Relaxed structures: Fm-3m Ag(111) on Pbcn CaNb2O6(010)

10 cells of Ag(111) on 1 of CaNb2O6(010), with [1-21] along [001]; the film is strained by +4.1% and +3.8% in the plane and −3.0% along its normal. The learned potential PET-MAD placed the film on the substrate, for up to three pairs of terminations. DFT then relaxed up to 6 Å on each side of the interface, with the rest of the substrate held and the rest of the film rigid, and the same atoms of each slab alone.

The interface (Ag50Ca14Nb28O84), relaxed in r2SCAN+rVV10:
176
Lattice="5.2063 0 0 0 14.9812 0 0 0 44.8" pbc="T T F"
O 0.32 1.59 7.084
O 2.274 13.392 7.087
O 4.796 6.008 7.33
O 3.007 8.973 7.327
O 2.954 3.638 7.524
O 4.852 11.348 7.523
Nb 1.454 2.492 8.109
Ca 1.3 7.485 8.095
Nb 1.143 12.488 8.114
Ca 3.902 14.978 8.288
Nb 4.035 4.93 8.512
Nb 3.771 10.048 8.508
O 0.427 3.802 9.028
O 2.174 11.177 9.028
O 2.224 1.213 9.122
O 0.377 13.768 9.128
O 2.556 5.975 9.177
O 0.049 9.008 9.171
O 5.184 6.03 10.021
O 2.627 8.95 10.019
O 4.765 1.37 10.15
O 3.041 13.609 10.147
O 3.139 3.835 10.421
O 4.67 11.148 10.421
Nb 1.456 5.067 10.73
Nb 1.146 9.915 10.726
Ca 1.302 -0.001 10.931
Ca 3.904 7.488 11.247
Nb 4.148 2.488 11.404
Nb 3.663 12.495 11.403
O 0.608 3.67 11.761
O 1.998 11.311 11.758
O 2.091 6.205 11.946
O 0.514 8.775 11.943
O 2.679 1.481 12.112
O 5.131 13.501 12.113
O 0.059 1.481 12.889
O 2.544 13.5 12.889
O 4.716 6.162 13.041
O 3.093 8.819 13.041
O 3.25 3.636 13.29
O 4.56 11.345 13.29
Nb 1.562 2.472 13.573
Nb 1.041 12.509 13.573
Ca 1.302 7.491 13.787
Ca 3.905 0 14.08
Nb 4.165 5.018 14.293
Nb 3.644 9.963 14.293
O 0.647 3.854 14.576
O 1.956 11.127 14.576
O 2.113 1.329 14.826
O 0.49 13.652 14.826
O 2.663 6.01 14.978
O 5.147 8.972 14.978
O 0.059 6.01 15.757
O 2.544 8.972 15.757
O 4.716 1.329 15.909
O 3.093 13.652 15.909
O 3.25 3.854 16.159
O 4.56 11.127 16.159
Nb 1.562 5.018 16.442
Nb 1.041 9.963 16.442
Ca 1.302 0 16.655
Ca 3.905 7.491 16.948
Nb 4.165 2.472 17.162
Nb 3.644 12.509 17.162
O 0.647 3.636 17.445
O 1.956 11.345 17.445
O 2.113 6.162 17.694
O 0.49 8.819 17.694
O 2.663 1.481 17.846
O 5.147 13.5 17.846
O 0.059 1.481 18.625
O 2.544 13.5 18.625
O 4.716 6.162 18.777
O 3.093 8.819 18.777
O 3.25 3.636 19.027
O 4.56 11.345 19.027
Nb 1.562 2.472 19.31
Nb 1.041 12.509 19.31
Ca 1.302 7.491 19.523
Ca 3.905 0 19.817
Nb 4.165 5.018 20.03
Nb 3.644 9.963 20.03
O 0.647 3.854 20.313
O 1.956 11.127 20.313
O 2.113 1.329 20.562
O 0.49 13.652 20.562
O 2.663 6.01 20.714
O 5.147 8.972 20.714
O 0.049 6.004 21.517
O 2.554 8.978 21.517
O 4.718 1.317 21.637
O 3.09 13.665 21.634
O 3.238 3.839 21.88
O 4.571 11.142 21.88
Nb 1.56 5.01 22.177
Nb 1.044 9.974 22.177
Ca 1.303 0.003 22.388
Ca 3.905 7.493 22.726
Nb 4.137 2.446 22.884
Nb 3.673 12.537 22.881
O 0.622 3.635 23.183
O 1.981 11.349 23.183
O 2.125 6.159 23.421
O 0.477 8.828 23.423
O 2.657 1.464 23.582
O 5.158 13.514 23.57
O 0.044 1.455 24.365
O 2.565 13.53 24.361
O 3.153 3.667 24.7
O 4.747 6.231 24.653
O 3.064 8.762 24.655
O 4.659 11.318 24.708
Nb 1.497 2.531 25.059
Nb 1.106 12.459 25.054
Ca 1.299 7.5 25.257
Ca 3.901 0.008 25.447
Nb 4.021 5.012 25.736
Nb 3.782 9.978 25.746
O 0.427 3.74 26.042
O 2.176 11.254 26.046
O 2.218 1.444 26.311
O 0.386 13.561 26.291
O 2.565 5.903 26.384
O 0.021 9.08 26.414
Ag 0.004 3.886 28.506
Ag 2.671 11.306 28.512
Ag 0.044 0.874 28.631
Ag 2.68 2.313 28.556
Ag 2.678 5.356 28.604
Ag 0.047 6.788 28.568
Ag 2.656 8.399 28.568
Ag 0.041 9.847 28.597
Ag 0.01 12.865 28.56
Ag 2.658 14.31 28.638
Ag 1.79 0.862 30.848
Ag 4.387 2.382 30.819
Ag 1.774 3.836 30.788
Ag 4.386 5.339 30.832
Ag 1.785 6.86 30.821
Ag 4.394 8.32 30.838
Ag 1.772 9.843 30.828
Ag 4.383 11.338 30.803
Ag 1.767 12.798 30.807
Ag 4.398 14.328 30.85
Ag 3.518 0.85 33.098
Ag 0.914 2.348 33.098
Ag 3.518 3.846 33.098
Ag 0.914 5.345 33.098
Ag 3.518 6.843 33.098
Ag 0.914 8.341 33.098
Ag 3.518 9.839 33.098
Ag 0.914 11.337 33.098
Ag 3.518 12.835 33.098
Ag 0.914 14.333 33.098
Ag 0.046 0.848 35.375
Ag 2.65 2.346 35.375
Ag 0.046 3.844 35.375
Ag 2.65 5.342 35.375
Ag 0.046 6.84 35.375
Ag 2.65 8.338 35.375
Ag 0.046 9.836 35.375
Ag 2.65 11.335 35.375
Ag 0.046 12.833 35.375
Ag 2.65 14.331 35.375
Ag 1.779 0.85 37.651
Ag 4.383 2.348 37.651
Ag 1.779 3.846 37.651
Ag 4.383 5.344 37.651
Ag 1.779 6.842 37.651
Ag 4.383 8.341 37.651
Ag 1.779 9.839 37.651
Ag 4.383 11.337 37.651
Ag 1.779 12.835 37.651
Ag 4.383 14.333 37.651

The strained slab of Fm-3m Ag(111) alone (Ag50), relaxed in r2SCAN+rVV10:
50
Lattice="5.2063 0 0 0 14.9812 0 0 0 22.4" pbc="T T F"
Ag 2.657 5.359 6.65
Ag 0.053 0.862 6.652
Ag 2.656 2.359 6.651
Ag 0.054 3.86 6.651
Ag 0.05 6.853 6.654
Ag 2.654 8.355 6.651
Ag 0.051 9.85 6.651
Ag 2.655 11.352 6.651
Ag 0.053 12.847 6.652
Ag 2.655 14.346 6.652
Ag 1.787 0.864 8.924
Ag 4.391 2.36 8.922
Ag 1.789 3.86 8.922
Ag 4.388 5.356 8.925
Ag 1.787 6.855 8.923
Ag 4.39 8.354 8.923
Ag 1.786 9.853 8.922
Ag 4.389 11.35 8.923
Ag 1.786 12.848 8.924
Ag 4.389 14.347 8.923
Ag 3.518 0.863 11.198
Ag 0.915 2.361 11.198
Ag 3.518 3.859 11.198
Ag 0.915 5.357 11.198
Ag 3.518 6.855 11.198
Ag 0.915 8.354 11.198
Ag 3.518 9.852 11.198
Ag 0.915 11.35 11.198
Ag 3.518 12.848 11.198
Ag 0.915 14.346 11.198
Ag 0.047 0.86 13.475
Ag 2.65 2.358 13.475
Ag 0.047 3.857 13.475
Ag 2.65 5.355 13.475
Ag 0.047 6.853 13.475
Ag 2.65 8.351 13.475
Ag 0.047 9.849 13.475
Ag 2.65 11.347 13.475
Ag 0.047 12.845 13.475
Ag 2.65 14.343 13.475
Ag 1.78 0.863 15.75
Ag 4.383 2.361 15.75
Ag 1.78 3.859 15.75
Ag 4.383 5.357 15.75
Ag 1.78 6.855 15.75
Ag 4.383 8.353 15.75
Ag 1.78 9.851 15.75
Ag 4.383 11.35 15.75
Ag 1.78 12.848 15.75
Ag 4.383 14.346 15.75
